Relaxed structures: I4/mmm NbGa3(001) on P-3m1 PtSe2(0001)

5 cells of NbGa3(001) on 6 of PtSe2(0001), with [100] along [11-20]; the film is strained by +2.6% and −1.3% in the plane and −0.2% along its normal. The learned potential PET-MAD placed the film on the substrate, for up to three pairs of terminations. DFT then relaxed up to 6 Å on each side of the interface, with the rest of the substrate held and the rest of the film rigid, and the same atoms of each slab alone.

The strained slab of I4/mmm NbGa3(001) alone (45 Ga and 15 Nb atoms), relaxed in r2SCAN+rVV10:
60
Lattice="3.7303 0 0 0 19.3831 0 0 0 25.6" pbc="T T F"
Ga 1.871 2.879 7.12
Ga 1.871 6.753 7.12
Ga 1.871 10.63 7.12
Ga 1.871 14.508 7.12
Ga 1.871 18.385 7.12
Nb 0.006 0.944 7.566
Nb 0.006 4.816 7.566
Nb 0.006 8.69 7.566
Nb 0.006 12.571 7.565
Nb 0.006 16.445 7.566
Ga 1.871 0.94 9.61
Ga 0.006 2.878 9.592
Ga 1.871 4.817 9.611
Ga 0.005 6.756 9.592
Ga 1.871 8.695 9.61
Ga 0.005 10.632 9.59
Ga 1.871 12.57 9.609
Ga 0.006 14.509 9.591
Ga 1.871 16.448 9.61
Ga 0.005 18.385 9.59
Ga 0.006 0.94 11.769
Ga 0.006 4.816 11.768
Ga 0.006 8.693 11.769
Ga 0.006 12.569 11.768
Ga 0.006 16.446 11.768
Nb 1.871 2.878 11.855
Nb 1.871 6.755 11.855
Nb 1.871 10.631 11.853
Nb 1.871 14.508 11.855
Nb 1.871 18.385 11.853
Ga 1.869 0.943 14.022
Ga 0.004 2.879 14.034
Ga 1.869 4.82 14.022
Ga 0.004 6.756 14.034
Ga 1.869 8.696 14.022
Ga 0.004 10.632 14.034
Ga 1.869 12.573 14.022
Ga 0.004 14.509 14.034
Ga 1.869 16.45 14.022
Ga 0.004 18.386 14.034
Nb 0.007 0.939 16.122
Nb 0.007 4.815 16.122
Nb 0.007 8.692 16.122
Nb 0.007 12.568 16.122
Nb 0.007 16.445 16.122
Ga 1.873 2.877 16.281
Ga 1.873 6.753 16.281
Ga 1.873 10.63 16.281
Ga 1.873 14.507 16.281
Ga 1.873 18.383 16.281
Ga 1.867 0.944 18.331
Ga 1.867 4.821 18.331
Ga 1.867 8.697 18.331
Ga 1.867 12.574 18.331
Ga 1.867 16.45 18.331
Ga 0.006 2.884 18.553
Ga 0.006 6.761 18.553
Ga 0.006 10.638 18.553
Ga 0.006 14.514 18.553
Ga 0.006 18.391 18.553

The interface (45 Ga, 15 Nb, 18 Pt and 36 Se atoms), relaxed in r2SCAN+rVV10:
114
Lattice="3.7303 0 0 0 19.3831 0 0 0 40.32" pbc="T T F"
Se 1.87 1.076 6.81
Se 0.005 4.306 6.81
Se 1.871 7.537 6.81
Se 0.005 10.767 6.81
Se 1.871 13.998 6.81
Se 0.005 17.228 6.81
Pt 0.005 -0.001 8.115
Pt 1.87 3.229 8.115
Pt 0.005 6.46 8.115
Pt 1.87 9.691 8.115
Pt 0.005 12.921 8.115
Pt 1.87 16.151 8.115
Se 0.003 2.152 9.401
Se 1.868 5.383 9.401
Se 0.003 8.614 9.401
Se 1.868 11.844 9.401
Se 0.003 15.075 9.401
Se 1.868 18.305 9.401
Se 1.865 1.077 12.101
Se 0 4.307 12.101
Se 1.865 7.538 12.101
Se 0 10.768 12.101
Se 1.865 13.999 12.101
Se 0 17.229 12.101
Pt 0 0 13.403
Pt 1.865 3.231 13.403
Pt 0 6.461 13.403
Pt 1.865 9.692 13.403
Pt 0 12.922 13.403
Pt 1.865 16.153 13.403
Se 0 2.154 14.706
Se 1.865 5.384 14.706
Se 0 8.615 14.706
Se 1.865 11.845 14.706
Se 0 15.076 14.706
Se 1.865 18.306 14.706
Se 1.912 7.591 17.228
Se 1.755 14.016 17.191
Se 1.949 1.104 17.349
Se 3.658 4.336 17.265
Se 3.723 10.823 17.258
Se 3.679 17.292 17.259
Pt 0.019 6.516 18.515
Pt 1.867 9.728 18.538
Pt 3.646 12.956 18.509
Pt 1.815 16.181 18.508
Pt 0.046 0.031 18.62
Pt 1.841 3.279 18.582
Se 3.648 15.093 19.814
Se 1.829 5.441 19.871
Se 0.006 8.656 19.881
Se 1.851 11.903 19.948
Se 0.059 2.194 19.989
Se 1.855 18.26 20.001
Ga 1.136 1.537 22.339
Ga 1.095 5.418 22.342
Ga 3.059 11.152 22.272
Ga 1.149 13.209 22.309
Ga 2.923 15.141 22.302
Ga 1.128 17.071 22.321
Ga 2.956 3.486 22.389
Ga 2.975 7.368 22.37
Ga 1.144 9.276 22.378
Ga 3.045 19.038 22.424
Nb 3.018 13.168 24.351
Nb 3 17.058 24.405
Nb 2.999 1.559 24.469
Ga 1.113 3.485 24.549
Nb 2.966 5.418 24.462
Ga 1.129 7.357 24.538
Nb 3.024 9.289 24.482
Ga 1.158 11.231 24.515
Ga 1.137 15.115 24.604
Ga 1.139 18.999 24.576
Ga 1.128 1.568 26.703
Ga 2.989 3.502 26.704
Ga 1.123 5.432 26.699
Ga 2.992 7.361 26.704
Ga 1.136 9.293 26.696
Ga 3.005 11.222 26.693
Ga 1.131 13.16 26.666
Ga 2.995 15.121 26.702
Ga 1.13 17.071 26.685
Ga 2.996 19.015 26.709
Nb 1.13 3.49 28.808
Nb 1.13 7.367 28.808
Nb 1.13 11.243 28.808
Nb 1.13 15.12 28.808
Nb 1.13 18.996 28.808
Ga 2.997 1.551 28.939
Ga 2.997 5.427 28.939
Ga 2.997 9.304 28.939
Ga 2.997 13.181 28.939
Ga 2.997 17.057 28.939
Ga 1.131 1.553 31.045
Ga 1.131 5.429 31.045
Ga 1.131 9.306 31.045
Ga 1.131 13.182 31.045
Ga 1.131 17.059 31.045
Ga 2.996 3.489 31.055
Ga 2.996 7.366 31.055
Ga 2.996 11.243 31.055
Ga 2.996 15.119 31.055
Ga 2.996 18.996 31.055
Nb 2.996 1.55 33.081
Nb 2.996 5.427 33.081
Nb 2.996 9.304 33.081
Nb 2.996 13.18 33.081
Nb 2.996 17.057 33.081
Ga 1.136 3.484 33.583
Ga 1.136 7.361 33.583
Ga 1.136 11.237 33.583
Ga 1.136 15.114 33.583
Ga 1.136 18.991 33.583

The strained slab of I4/mmm NbGa3(001) alone (45 Ga and 15 Nb atoms), relaxed in r2SCAN+rVV10:
60
Lattice="3.7303 0 0 0 19.3831 0 0 0 25.6" pbc="T T F"
Ga 1.108 1.585 7.182
Ga 2.974 3.523 7.166
Ga 1.108 5.461 7.183
Ga 2.974 7.4 7.165
Ga 1.108 9.338 7.181
Ga 2.974 11.276 7.164
Ga 1.108 13.214 7.183
Ga 2.974 15.153 7.163
Ga 1.109 17.09 7.181
Ga 2.974 19.029 7.155
Ga 1.109 3.522 9.324
Ga 1.109 7.399 9.324
Ga 1.109 11.275 9.323
Ga 1.109 15.152 9.322
Ga 1.109 19.028 9.317
Nb 2.974 1.583 9.422
Nb 2.974 5.46 9.423
Nb 2.974 9.337 9.422
Nb 2.974 13.213 9.423
Nb 2.974 17.09 9.422
Ga 1.109 1.583 11.592
Ga 2.974 3.522 11.588
Ga 1.108 5.46 11.593
Ga 2.974 7.399 11.587
Ga 1.108 9.338 11.593
Ga 2.974 11.276 11.587
Ga 1.108 13.214 11.593
Ga 2.974 15.153 11.587
Ga 1.109 17.091 11.592
Ga 2.974 19.029 11.586
Nb 1.109 3.522 13.738
Nb 1.109 7.398 13.738
Nb 1.109 11.275 13.738
Nb 1.109 15.151 13.738
Nb 1.109 19.028 13.738
Ga 2.975 1.582 13.87
Ga 2.975 5.459 13.87
Ga 2.975 9.336 13.87
Ga 2.975 13.212 13.87
Ga 2.975 17.089 13.87
Ga 1.109 1.584 15.975
Ga 2.975 3.521 15.985
Ga 1.109 5.461 15.975
Ga 2.975 7.398 15.985
Ga 1.109 9.337 15.975
Ga 2.975 11.274 15.985
Ga 1.109 13.214 15.975
Ga 2.975 15.151 15.985
Ga 1.109 17.091 15.975
Ga 2.975 19.027 15.985
Nb 2.974 1.582 18.012
Nb 2.974 5.459 18.012
Nb 2.974 9.335 18.012
Nb 2.974 13.212 18.012
Nb 2.974 17.088 18.012
Ga 1.115 3.516 18.514
Ga 1.115 7.392 18.514
Ga 1.115 11.269 18.514
Ga 1.115 15.145 18.514
Ga 1.115 19.022 18.514
